Relaxed structures from a DFT study of gaseous Ru(PH3); name: (phosphine)ruthenium

They can include metastable forms and fragments. An ion may have rearranged or come apart. Learned potentials proposed many of the starting structures.

The neutral form of Ru(PH3) (3 H, 1 P and 1 Ru atoms, triplet), relaxed in ωB97X-D3(BJ):
5
pbc="F F F"
Ru -0.87 0.563 -1.886
P -0.002 0.001 -0.005
H 0.225 -1.359 0.311
H 1.284 0.459 0.365
H -0.637 0.336 1.215

The cation of Ru(PH3) (3 H, 1 P and 1 Ru atoms, charge +1, quartet), relaxed in ωB97X-D3(BJ):
5
pbc="F F F"
Ru -0.992 -0.354 1.961
P 0.038 0.014 -0.074
H -0.618 -0.486 -1.21
H 1.323 -0.525 -0.236
H 0.249 1.352 -0.441

The anion of Ru(PH3) (3 H, 1 P and 1 Ru atoms, charge -1, doublet), relaxed in ωB97X-D3(BJ):
5
pbc="F F F"
Ru -0.876 0.539 -1.906
P -0.019 0.013 -0.047
H 0.252 -1.342 0.346
H 1.272 0.465 0.392
H -0.629 0.324 1.215
